Relaxed structures from a DFT study of these cases:
- Ru in place of one Nb atom in the top plane of the Nb(110) surface
- Ru in place of one Nb atom 2.2 Å below the Nb(110) surface
- Ru in place of one Nb atom 4.6 Å below the Nb(110) surface

They can include metastable forms, forms that only their symmetry keeps from distorting, and reference structures, such as a clean host or a free molecule. Many lattices were held, and may come from another functional. Learned potentials proposed many of the starting structures, and made any amorphous part.

A slab (47 Nb and 1 Ru atoms), relaxed in rev-vdW-DF2 with the first 16 atoms held:
48
Lattice="8.0564 0 0 -2.6855 7.5957 0 0 0 25.1" pbc="T T F"
Nb 4.028 0 5.5
Nb 6.714 0.949 5.5
Nb 1.343 1.899 5.5
Nb 4.028 2.848 5.5
Nb -1.343 3.798 5.5
Nb 1.343 4.747 5.5
Nb 4.028 5.697 5.5
Nb -1.343 6.646 5.5
Nb 0 0 7.826
Nb 2.686 0.949 7.826
Nb 5.371 1.899 7.826
Nb 0 2.848 7.826
Nb 2.686 3.798 7.826
Nb 5.371 4.747 7.826
Nb 0 5.697 7.826
Nb 2.686 6.646 7.826
Nb 4.031 2.846 10.149
Nb 1.341 4.748 10.149
Nb 4.029 -0.001 10.159
Nb 6.715 0.949 10.152
Nb 1.343 1.899 10.152
Nb -1.342 3.797 10.159
Nb 4.028 5.696 10.152
Nb -1.343 6.646 10.152
Nb 2.684 0.941 12.475
Nb 5.368 1.899 12.47
Nb -0.004 2.842 12.475
Nb 2.687 3.795 12.464
Nb 5.377 4.749 12.475
Nb 0.006 5.691 12.47
Nb 2.688 6.65 12.475
Nb -2.684 7.593 12.466
Nb 6.728 0.937 14.817
Nb 1.369 1.929 14.799
Nb 4.045 2.834 14.816
Nb -1.34 3.793 14.816
Nb 1.331 4.753 14.816
Nb 4.007 5.659 14.798
Nb -1.352 6.651 14.817
Nb 1.345 7.591 14.816
Ru -2.683 7.591 16.822
Nb 2.649 0.946 17.036
Nb 5.384 1.886 17.041
Nb 0.019 2.806 17.036
Nb 5.36 4.78 17.036
Nb -0.007 5.698 17.042
Nb 2.729 6.64 17.036
Nb 2.689 3.793 17.064

A slab (47 Nb and 1 Ru atoms), relaxed in rev-vdW-DF2 with the first 16 atoms held:
48
Lattice="8.0564 0 0 -2.6855 7.5957 0 0 0 25.1" pbc="T T F"
Nb 4.028 0 5.5
Nb 6.714 0.949 5.5
Nb 1.343 1.899 5.5
Nb 4.028 2.848 5.5
Nb -1.343 3.798 5.5
Nb 1.343 4.747 5.5
Nb 4.028 5.697 5.5
Nb -1.343 6.646 5.5
Nb 0 0 7.826
Nb 2.686 0.949 7.826
Nb 5.371 1.899 7.826
Nb 0 2.848 7.826
Nb 2.686 3.798 7.826
Nb 5.371 4.747 7.826
Nb 0 5.697 7.826
Nb 2.686 6.646 7.826
Nb 1.343 1.899 10.136
Nb 4.027 0.001 10.151
Nb 6.712 0.944 10.156
Nb 4.03 2.853 10.156
Nb -1.341 3.796 10.151
Nb 1.347 4.75 10.156
Nb 4.029 5.696 10.156
Nb -1.346 6.643 10.156
Nb 2.688 0.947 12.461
Nb 5.372 1.898 12.459
Nb -0.001 2.848 12.461
Nb 2.688 3.798 12.466
Nb 5.358 4.756 12.49
Nb 0.001 5.695 12.459
Nb 2.701 6.635 12.489
Nb 5.371 7.592 12.466
Nb 6.711 0.913 14.778
Nb 1.345 1.897 14.782
Nb 4.035 2.879 14.778
Nb 6.711 3.799 14.769
Nb 1.375 4.761 14.778
Ru 4.031 5.694 14.778
Nb -1.37 6.629 14.778
Nb 1.35 7.59 14.769
Nb 2.702 0.937 16.981
Nb 5.373 1.896 17.004
Nb -0.01 2.855 16.981
Nb 2.697 3.808 17.023
Nb 5.335 4.772 16.965
Nb 0.003 5.694 17.004
Nb 2.727 6.617 16.965
Nb 5.365 7.58 17.023

A slab (47 Nb and 1 Ru atoms), relaxed in rev-vdW-DF2 with the first 16 atoms held:
48
Lattice="8.0564 0 0 -2.6855 7.5957 0 0 0 25.1" pbc="T T F"
Nb 4.028 0 5.5
Nb 6.714 0.949 5.5
Nb 1.343 1.899 5.5
Nb 4.028 2.848 5.5
Nb -1.343 3.798 5.5
Nb 1.343 4.747 5.5
Nb 4.028 5.697 5.5
Nb -1.343 6.646 5.5
Nb 0 0 7.826
Nb 2.686 0.949 7.826
Nb 5.371 1.899 7.826
Nb 0 2.848 7.826
Nb 2.686 3.798 7.826
Nb 5.371 4.747 7.826
Nb 0 5.697 7.826
Nb 2.686 6.646 7.826
Nb 1.343 1.898 10.143
Nb -1.337 3.804 10.142
Nb 4.029 5.696 10.143
Nb 1.338 7.587 10.142
Nb 6.685 0.969 10.178
Nb 4.058 2.827 10.178
Nb 1.353 4.74 10.154
Nb -1.352 6.652 10.154
Nb 2.725 0.972 12.438
Ru 5.374 1.896 12.433
Nb -0.035 2.821 12.438
Nb 2.685 3.797 12.436
Nb 5.362 4.701 12.438
Nb 0.002 5.694 12.448
Nb 2.698 6.687 12.438
Nb -2.681 7.592 12.436
Nb 6.698 0.958 14.721
Nb 1.346 1.895 14.749
Nb 4.051 2.831 14.72
Nb 1.352 4.739 14.744
Nb 4.032 5.692 14.749
Nb -1.345 6.646 14.744
Nb -1.339 3.793 14.753
Nb 1.346 7.592 14.753
Nb 2.698 0.949 16.985
Nb 5.374 1.892 16.985
Nb -0.005 2.837 16.985
Nb 2.677 3.8 16.977
Nb 5.372 4.731 16.985
Nb 0.004 5.69 17.009
Nb 2.691 6.65 16.985
Nb -2.669 7.581 16.977
